Relaxed structures from a DFT study of these cases:
- the reaction CF3COOH → C2OF3* + O* + H* (in which further bonds part too) on bare W(110)
- CF3COOH adsorbed on bare W(110)

They can include metastable forms and reference structures, such as a clean host or a free molecule. Learned potentials proposed many of the starting structures, and made any amorphous part.

A slab (C2F3HO2W64), relaxed in r2SCAN+rVV10 with the first 32 atoms held:
72
Lattice="10.9511 0 0 -3.6504 10.3248 0 0 0 25" pbc="T T F"
W 0.913 1.291 6
W 3.65 1.291 6
W 6.388 1.291 6
W 9.126 1.291 6
W 0 3.872 6
W 2.738 3.872 6
W 5.476 3.872 6
W 8.213 3.872 6
W -0.913 6.453 6
W 1.825 6.453 6
W 4.563 6.453 6
W 7.301 6.453 6
W -1.825 9.034 6
W 0.913 9.034 6
W 3.65 9.034 6
W 6.388 9.034 6
W 0 0 8.235
W 2.738 0 8.235
W 5.476 0 8.235
W 8.213 0 8.235
W -0.913 2.581 8.235
W 1.825 2.581 8.235
W 4.563 2.581 8.235
W 7.301 2.581 8.235
W -1.825 5.162 8.235
W 0.913 5.162 8.235
W 3.65 5.162 8.235
W 6.388 5.162 8.235
W -2.738 7.744 8.235
W 0 7.744 8.235
W 2.738 7.744 8.235
W 5.476 7.744 8.235
W 7.321 6.481 10.433
W 0.903 1.29 10.477
W 3.632 1.276 10.456
W 6.379 1.301 10.491
W 9.114 1.302 10.478
W -0.002 3.87 10.476
W 2.742 3.867 10.495
W 5.467 3.875 10.505
W 8.203 3.878 10.492
W 1.842 6.439 10.483
W 4.568 6.446 10.487
W -0.907 6.451 10.477
W -1.823 9.038 10.478
W 0.913 9.027 10.476
W 3.651 9.036 10.468
W 6.385 9.041 10.474
W 8.183 0.016 12.635
W 10.943 0.008 12.641
W 1.82 2.562 12.636
W 10.012 2.59 12.64
W 0.923 5.144 12.642
W -1.819 5.166 12.638
W -0.003 7.737 12.642
W 2.759 7.733 12.636
W -2.732 7.751 12.618
W 5.481 7.763 12.625
W -0.923 10.322 12.633
W 1.815 10.283 12.62
W 4.514 2.518 12.667
W 7.289 2.553 12.708
W 6.424 5.248 12.657
W 3.609 5.184 12.756
O 5.828 3.05 14.253
C 5.76 4.434 14.594
O 4.367 4.786 14.814
H 3.93 4.137 15.393
F 7.704 4.166 15.926
C 6.45 4.624 15.94
F 6.47 5.913 16.29
F 5.785 3.952 16.913

A slab (C2F3HO2W64), relaxed in r2SCAN+rVV10 with the first 32 atoms held:
72
Lattice="10.9511 0 0 -3.6504 10.3248 0 0 0 25" pbc="T T F"
W 0.913 1.291 6
W 3.65 1.291 6
W 6.388 1.291 6
W 9.126 1.291 6
W 0 3.872 6
W 2.738 3.872 6
W 5.476 3.872 6
W 8.213 3.872 6
W -0.913 6.453 6
W 1.825 6.453 6
W 4.563 6.453 6
W 7.301 6.453 6
W -1.825 9.034 6
W 0.913 9.034 6
W 3.65 9.034 6
W 6.388 9.034 6
W 0 0 8.235
W 2.738 0 8.235
W 5.476 0 8.235
W 8.213 0 8.235
W -0.913 2.581 8.235
W 1.825 2.581 8.235
W 4.563 2.581 8.235
W 7.301 2.581 8.235
W -1.825 5.162 8.235
W 0.913 5.162 8.235
W 3.65 5.162 8.235
W 6.388 5.162 8.235
W -2.738 7.744 8.235
W 0 7.744 8.235
W 2.738 7.744 8.235
W 5.476 7.744 8.235
W 0.915 1.293 10.471
W 3.659 1.285 10.476
W 6.393 1.284 10.489
W 9.133 1.308 10.451
W 0.001 3.874 10.482
W 2.738 3.873 10.478
W 5.477 3.874 10.469
W 8.21 3.874 10.478
W 1.811 6.447 10.462
W -0.916 6.455 10.479
W 4.557 6.459 10.488
W 7.298 6.457 10.472
W -1.829 9.033 10.471
W 0.915 9.033 10.489
W 3.641 9.033 10.501
W 6.372 9.038 10.49
W 0.013 0.009 12.62
W -0.915 2.584 12.628
W 1.816 2.581 12.638
W 4.57 2.589 12.635
W 7.304 2.587 12.633
W 3.645 5.138 12.619
W 0.908 5.167 12.637
W 6.373 5.172 12.637
W 9.12 5.169 12.643
W 0.004 7.732 12.631
W 8.193 7.752 12.644
W -0.93 10.314 12.637
W 5.409 0.045 12.691
W 8.232 0.063 12.731
W 2.708 7.733 12.686
W 5.508 7.696 12.678
O 4.104 8.347 14.136
C 4.407 9.673 14.796
F 2.027 10.023 15.009
H 6.279 9.559 15.15
O 5.455 9.517 15.662
C 3.241 10.014 15.712
F 7.025 0.9 16.23
F 3.051 9.141 16.693

A slab (C2F3HO2W64), relaxed in r2SCAN+rVV10 with the first 32 atoms held:
72
Lattice="10.9511 0 0 -3.6504 10.3248 0 0 0 25" pbc="T T F"
W 0.913 1.291 6
W 3.65 1.291 6
W 6.388 1.291 6
W 9.126 1.291 6
W 0 3.872 6
W 2.738 3.872 6
W 5.476 3.872 6
W 8.213 3.872 6
W -0.913 6.453 6
W 1.825 6.453 6
W 4.563 6.453 6
W 7.301 6.453 6
W -1.825 9.034 6
W 0.913 9.034 6
W 3.65 9.034 6
W 6.388 9.034 6
W 0 0 8.235
W 2.738 0 8.235
W 5.476 0 8.235
W 8.213 0 8.235
W -0.913 2.581 8.235
W 1.825 2.581 8.235
W 4.563 2.581 8.235
W 7.301 2.581 8.235
W -1.825 5.162 8.235
W 0.913 5.162 8.235
W 3.65 5.162 8.235
W 6.388 5.162 8.235
W -2.738 7.744 8.235
W 0 7.744 8.235
W 2.738 7.744 8.235
W 5.476 7.744 8.235
W 3.63 9.007 10.433
W 0.908 1.296 10.494
W 3.653 1.292 10.475
W 6.399 1.284 10.493
W 9.135 1.288 10.506
W 0.019 3.886 10.456
W 2.747 3.872 10.477
W 5.488 3.861 10.478
W 8.222 3.861 10.49
W 1.823 6.45 10.478
W 4.566 6.446 10.474
W -0.913 6.46 10.476
W 7.3 6.451 10.467
W -1.842 9.048 10.483
W 0.907 9.036 10.477
W 6.383 9.041 10.488
W 2.726 0.018 12.641
W 1.831 2.601 12.635
W 4.59 2.572 12.64
W 6.419 5.147 12.635
W -1.815 5.205 12.619
W 0.923 5.164 12.633
W 3.658 5.154 12.641
W 0.003 7.75 12.641
W 2.732 7.736 12.619
W 5.469 7.724 12.625
W 8.192 7.754 12.635
W 1.819 10.321 12.638
W -0.863 2.645 12.667
W 7.312 2.609 12.709
W 4.527 10.24 12.66
W -3.609 10.302 12.755
O 8.777 2.112 14.253
C 8.846 0.728 14.597
O 10.24 0.376 14.811
H -0.271 1.023 15.39
C 8.166 0.543 15.949
F 6.916 1.012 15.947
F 4.488 9.579 16.299
F 8.846 1.21 16.915

A slab (C2F3HO2W64), relaxed in r2SCAN+rVV10 with the first 32 atoms held:
72
Lattice="10.9511 0 0 -3.6504 10.3248 0 0 0 25" pbc="T T F"
W 0.913 1.291 6
W 3.65 1.291 6
W 6.388 1.291 6
W 9.126 1.291 6
W 0 3.872 6
W 2.738 3.872 6
W 5.476 3.872 6
W 8.213 3.872 6
W -0.913 6.453 6
W 1.825 6.453 6
W 4.563 6.453 6
W 7.301 6.453 6
W -1.825 9.034 6
W 0.913 9.034 6
W 3.65 9.034 6
W 6.388 9.034 6
W 0 0 8.235
W 2.738 0 8.235
W 5.476 0 8.235
W 8.213 0 8.235
W -0.913 2.581 8.235
W 1.825 2.581 8.235
W 4.563 2.581 8.235
W 7.301 2.581 8.235
W -1.825 5.162 8.235
W 0.913 5.162 8.235
W 3.65 5.162 8.235
W 6.388 5.162 8.235
W -2.738 7.744 8.235
W 0 7.744 8.235
W 2.738 7.744 8.235
W 5.476 7.744 8.235
W 0.901 1.292 10.478
W 3.63 1.274 10.451
W 6.376 1.3 10.492
W 9.109 1.305 10.483
W -0.001 3.87 10.475
W 2.743 3.864 10.489
W 5.471 3.873 10.5
W 8.202 3.873 10.494
W 1.844 6.439 10.484
W 4.568 6.446 10.485
W -0.902 6.453 10.476
W 7.316 6.468 10.455
W -1.827 9.033 10.479
W 0.916 9.025 10.476
W 3.651 9.033 10.467
W 6.386 9.045 10.476
W 8.178 0.016 12.638
W 10.945 0.013 12.642
W 1.812 2.57 12.631
W 10.001 2.597 12.645
W 0.937 5.146 12.64
W -1.793 5.179 12.629
W 0.009 7.735 12.645
W 2.769 7.706 12.641
W -2.716 7.768 12.624
W 5.471 7.788 12.618
W -0.918 10.318 12.627
W 1.814 10.276 12.612
W 4.511 2.511 12.676
W 7.281 2.575 12.71
W 3.689 5.118 12.735
W 6.465 5.28 12.654
O 5.638 2.947 14.331
C 5.008 4.211 14.54
O 6.085 5.154 14.809
H 6.756 4.722 15.37
F 3.354 3.098 15.845
C 4.222 4.112 15.855
F 3.552 5.245 16.093
F 5.064 3.912 16.893

A slab (C2F3HO2W64), relaxed in r2SCAN+rVV10 with the first 32 atoms held:
72
Lattice="10.9511 0 0 -3.6504 10.3248 0 0 0 25" pbc="T T F"
W 0.913 1.291 6
W 3.65 1.291 6
W 6.388 1.291 6
W 9.126 1.291 6
W 0 3.872 6
W 2.738 3.872 6
W 5.476 3.872 6
W 8.213 3.872 6
W -0.913 6.453 6
W 1.825 6.453 6
W 4.563 6.453 6
W 7.301 6.453 6
W -1.825 9.034 6
W 0.913 9.034 6
W 3.65 9.034 6
W 6.388 9.034 6
W 0 0 8.235
W 2.738 0 8.235
W 5.476 0 8.235
W 8.213 0 8.235
W -0.913 2.581 8.235
W 1.825 2.581 8.235
W 4.563 2.581 8.235
W 7.301 2.581 8.235
W -1.825 5.162 8.235
W 0.913 5.162 8.235
W 3.65 5.162 8.235
W 6.388 5.162 8.235
W -2.738 7.744 8.235
W 0 7.744 8.235
W 2.738 7.744 8.235
W 5.476 7.744 8.235
W 2.717 3.843 10.433
W 0.91 1.287 10.478
W 3.653 1.282 10.472
W 6.388 1.288 10.468
W 9.125 1.298 10.477
W -0.006 3.874 10.478
W 5.471 3.878 10.486
W 8.197 3.885 10.484
W 1.836 6.446 10.491
W -0.909 6.455 10.474
W 4.573 6.451 10.505
W 7.297 6.46 10.492
W -1.816 9.034 10.478
W 0.925 9.023 10.478
W 3.66 9.023 10.492
W 6.406 9.048 10.457
W 0.011 0.004 12.633
W 8.223 0.045 12.622
W -0.911 2.587 12.642
W 1.821 2.574 12.619
W 4.557 2.561 12.626
W 7.275 2.594 12.643
W 0.906 5.16 12.638
W 9.115 5.178 12.641
W 0.03 7.736 12.639
W -2.731 7.763 12.632
W -0.902 10.32 12.64
W 1.857 10.311 12.637
W 3.612 5.076 12.655
W 2.75 7.771 12.706
W 5.524 7.804 12.674
W 6.428 5.141 12.75
O 4.214 7.267 14.258
C 4.263 5.896 14.589
O 5.699 5.603 14.834
H 5.749 4.771 15.333
C 3.582 5.684 15.937
F 2.266 5.892 15.876
F 3.794 4.408 16.338
F 4.078 6.485 16.891

A slab (C2F3HO2W64), relaxed in r2SCAN+rVV10 with the first 32 atoms held:
72
Lattice="10.9511 0 0 -3.6504 10.3248 0 0 0 25" pbc="T T F"
W 0.913 1.291 6
W 3.65 1.291 6
W 6.388 1.291 6
W 9.126 1.291 6
W 0 3.872 6
W 2.738 3.872 6
W 5.476 3.872 6
W 8.213 3.872 6
W -0.913 6.453 6
W 1.825 6.453 6
W 4.563 6.453 6
W 7.301 6.453 6
W -1.825 9.034 6
W 0.913 9.034 6
W 3.65 9.034 6
W 6.388 9.034 6
W 0 0 8.235
W 2.738 0 8.235
W 5.476 0 8.235
W 8.213 0 8.235
W -0.913 2.581 8.235
W 1.825 2.581 8.235
W 4.563 2.581 8.235
W 7.301 2.581 8.235
W -1.825 5.162 8.235
W 0.913 5.162 8.235
W 3.65 5.162 8.235
W 6.388 5.162 8.235
W -2.738 7.744 8.235
W 0 7.744 8.235
W 2.738 7.744 8.235
W 5.476 7.744 8.235
W 0.906 1.289 10.478
W 3.64 1.274 10.455
W 6.366 1.301 10.486
W 9.12 1.294 10.474
W 0.003 3.873 10.469
W 2.753 3.851 10.489
W 5.468 3.876 10.5
W 8.205 3.879 10.481
W 1.835 6.446 10.474
W -0.907 6.452 10.475
W 4.573 6.452 10.479
W 7.311 6.458 10.467
W -1.827 9.03 10.478
W 0.915 9.03 10.474
W 3.649 9.032 10.469
W 6.389 9.04 10.479
W 0.003 0.004 12.641
W 1.808 2.566 12.618
W 7.331 2.564 12.62
W 10.032 2.585 12.637
W -1.818 5.168 12.631
W 0.923 5.151 12.635
W 0.011 7.738 12.636
W 2.756 7.727 12.635
W -2.726 7.754 12.629
W 5.475 7.771 12.618
W -0.909 10.317 12.626
W 1.815 10.323 12.624
W 4.555 10.322 12.638
W 3.648 5.169 12.688
W 6.441 5.185 12.704
W 4.547 2.545 12.82
C 4.543 4.401 14.646
O 4.732 3.024 14.716
O 5.865 5.041 14.822
H 6.395 4.506 15.439
F 2.559 4.203 15.938
C 3.752 4.806 15.901
F 3.558 6.13 15.963
F 4.424 4.448 17.015

A slab (C2F3HO2W64), relaxed in r2SCAN+rVV10 with the first 32 atoms held:
72
Lattice="10.9511 0 0 -3.6504 10.3248 0 0 0 25" pbc="T T F"
W 0.913 1.291 6
W 3.65 1.291 6
W 6.388 1.291 6
W 9.126 1.291 6
W 0 3.872 6
W 2.738 3.872 6
W 5.476 3.872 6
W 8.213 3.872 6
W -0.913 6.453 6
W 1.825 6.453 6
W 4.563 6.453 6
W 7.301 6.453 6
W -1.825 9.034 6
W 0.913 9.034 6
W 3.65 9.034 6
W 6.388 9.034 6
W 0 0 8.235
W 2.738 0 8.235
W 5.476 0 8.235
W 8.213 0 8.235
W -0.913 2.581 8.235
W 1.825 2.581 8.235
W 4.563 2.581 8.235
W 7.301 2.581 8.235
W -1.825 5.162 8.235
W 0.913 5.162 8.235
W 3.65 5.162 8.235
W 6.388 5.162 8.235
W -2.738 7.744 8.235
W 0 7.744 8.235
W 2.738 7.744 8.235
W 5.476 7.744 8.235
W 4.554 6.423 10.44
W 0.918 1.313 10.464
W 3.66 1.289 10.476
W 6.404 1.282 10.483
W 9.141 1.283 10.508
W 0.006 3.877 10.471
W 2.736 3.866 10.484
W 5.472 3.866 10.466
W 8.218 3.871 10.481
W -0.922 6.455 10.471
W 1.82 6.451 10.482
W 7.288 6.454 10.487
W -1.838 9.044 10.492
W 0.917 9.032 10.47
W 3.665 9.016 10.475
W 6.386 9.034 10.512
W 2.806 0.027 12.623
W 4.597 2.559 12.637
W 3.67 5.147 12.645
W 6.383 5.139 12.635
W 0.884 5.164 12.641
W 9.114 5.186 12.618
W 2.728 7.743 12.625
W -0.018 7.751 12.626
W 1.864 10.308 12.621
W 0.12 0.042 12.725
W -0.905 2.581 12.705
W 1.812 2.561 12.651
W 7.264 2.605 12.656
W -2.708 7.723 12.689
W 5.392 7.666 12.683
W 4.64 10.316 12.741
H 2.203 4.236 13.701
O 8.595 1.712 13.866
O 7.408 8.968 14.199
C 5.949 9.091 14.181
C 5.531 9.349 15.602
F 4.213 9.651 15.665
F 9.855 0.05 16.152
F 5.732 8.281 16.393
